Relaxed structures: Fm-3m Ag(111) on R-3m Ba3V2O8(0001)

4 cells of Ag(111) on 1 of Ba3V2O8(0001), with [01-1] along [1-210]; the film is strained by −0.4% and −0.4% in the plane and +0.5% along its normal. The learned potential PET-MAD placed the film on the substrate, for up to three pairs of terminations. DFT then relaxed up to 6 Å on each side of the interface, with the rest of the substrate held and the rest of the film rigid, and the same atoms of each slab alone.

The interface (20 Ag, 9 Ba, 24 O and 6 V atoms), relaxed in r2SCAN+rVV10:
59
Lattice="5.7508 0 0 -2.8754 4.9803 0 0 0 44.8" pbc="T T F"
Ba -2.87 4.979 6.596
O 2.853 0.064 7.045
O 4.268 2.442 7.055
O 1.503 2.477 7.059
V 2.876 1.658 7.646
Ba 0.001 3.327 9.136
O 2.874 4.974 9.063
O 2.877 1.642 9.358
V 0 0 10.773
O 0 1.615 11.34
O -1.476 4.173 11.34
O 1.476 4.173 11.34
Ba 2.875 1.66 11.914
Ba 0 3.32 13.546
O 1.399 0.808 14.12
O 4.352 0.808 14.12
O 2.875 3.365 14.12
V 0 0 14.703
O 0 3.32 16.148
Ba 2.875 1.66 16.278
O 0 0 16.407
V 0 3.32 17.852
O -1.399 2.512 18.435
O 1.399 2.512 18.435
O 0 4.936 18.435
Ba 0 0 19.01
Ba 2.875 1.66 20.641
O 0 1.705 21.215
O -1.399 4.128 21.215
O 1.399 4.128 21.215
V 0 3.32 21.775
O 2.911 1.623 23.259
Ba 5.729 0.023 23.427
O 0.016 3.304 23.477
V 2.875 1.661 24.97
O 2.875 3.271 25.54
O 1.475 0.878 25.557
O 4.249 0.863 25.6
Ba -0.006 3.325 25.932
Ag 1.416 0.845 28.719
Ag 4.298 0.846 28.7
Ag 2.858 3.342 28.724
Ag -0.017 3.338 29.02
Ag 2.866 1.673 31.102
Ag -0.011 1.646 31.183
Ag -1.47 4.177 31.189
Ag 1.451 4.178 31.184
Ag -1.417 2.486 33.511
Ag 1.458 2.486 33.511
Ag -2.855 4.976 33.511
Ag 0.021 4.976 33.511
Ag 1.462 0.825 35.87
Ag 4.338 0.825 35.87
Ag 0.024 3.315 35.87
Ag 2.9 3.315 35.87
Ag 0.022 1.656 38.239
Ag 2.898 1.656 38.239
Ag -1.415 4.146 38.239
Ag 1.46 4.146 38.239

The slab of R-3m Ba3V2O8(0001) alone (9 Ba, 24 O and 6 V atoms), relaxed in r2SCAN+rVV10:
39
Lattice="5.7508 0 0 -2.8754 4.9803 0 0 0 33.6" pbc="T T F"
Ba -2.87 4.979 7.112
O 2.853 0.064 7.561
O 4.268 2.442 7.571
O 1.503 2.477 7.575
V 2.876 1.658 8.162
O 2.874 4.974 9.579
Ba 0.001 3.327 9.652
O 2.877 1.642 9.874
V 0 0 11.289
O 0 1.615 11.856
O -1.476 4.173 11.856
O 1.476 4.173 11.856
Ba 2.875 1.66 12.43
Ba 0 3.32 14.062
O 1.399 0.808 14.636
O 4.352 0.808 14.636
O 2.875 3.365 14.636
V 0 0 15.219
O 0 3.32 16.664
Ba 2.875 1.66 16.794
O 0 0 16.923
V 0 3.32 18.368
O -1.399 2.512 18.951
O 1.399 2.512 18.951
O 0 4.936 18.951
Ba 0 0 19.526
Ba 2.875 1.66 21.157
O 0 1.705 21.731
O -1.399 4.128 21.731
O 1.399 4.128 21.731
V 0 3.32 22.3
O 2.885 1.651 23.732
Ba 5.745 0.005 23.924
O 0.004 3.317 24.01
V 2.876 1.66 25.441
O 4.184 0.742 26.043
O 1.424 0.988 26.034
O 3.017 3.255 26.032
Ba -0.001 3.32 26.479

The strained slab of Fm-3m Ag(111) alone (20 Ag atoms), relaxed in r2SCAN+rVV10:
20
Lattice="5.7508 0 0 -2.8754 4.9803 0 0 0 23.04" pbc="T T F"
Ag 1.429 0.845 6.794
Ag 4.305 0.846 6.794
Ag -0.009 3.334 6.793
Ag 2.867 3.336 6.793
Ag -0.01 1.677 9.165
Ag 2.866 1.677 9.163
Ag -1.447 4.167 9.165
Ag 1.427 4.167 9.165
Ag -0.01 0.017 11.519
Ag 2.865 0.017 11.519
Ag -1.448 2.507 11.519
Ag 1.428 2.507 11.519
Ag 1.432 0.846 13.878
Ag 4.307 0.846 13.878
Ag -0.006 3.336 13.878
Ag 2.869 3.336 13.878
Ag -0.008 1.678 16.247
Ag 2.867 1.678 16.247
Ag -1.446 4.168 16.247
Ag 1.429 4.168 16.247
